Relaxed crystal structures

AgNiCrF6 (F-43m), relaxed in PBE:
{"group": "F-43m", "cell": {"a": 7.876}, "sites": [["Ni", "4a", 0, 0, 0], ["Cr", "4b", 0.5, 0.5, 0.5], ["Ag", "4c", 0.25, 0.25, 0.25], ["F", "24f", 0.2549, 0, 0]]}

AgPdCrF6 (R3), relaxed in PBE:
{"group": "R3", "cell": {"a": 5.756, "c": 13.62}, "sites": [["Pd", "3a", 0, 0, 0], ["Cr", "3a", 0, 0, 0.4965], ["Ag", "3a", 0, 0, 0.2456], ["F", "9b", 0.5733, 0.9654, 0.2433], ["F", "9b", 0.4281, 0.0384, 0.7504]]}

AgMnCrF6 (R3), relaxed in PBE:
{"group": "R3", "cell": {"a": 5.643, "c": 13.865}, "sites": [["Mn", "3a", 0, 0, 0], ["Cr", "3a", 0, 0, 0.4986], ["Ag", "3a", 0, 0, 0.2495], ["F", "9b", 0.5575, 0.9857, 0.2462], ["F", "9b", 0.4527, 0.0144, 0.7519]]}
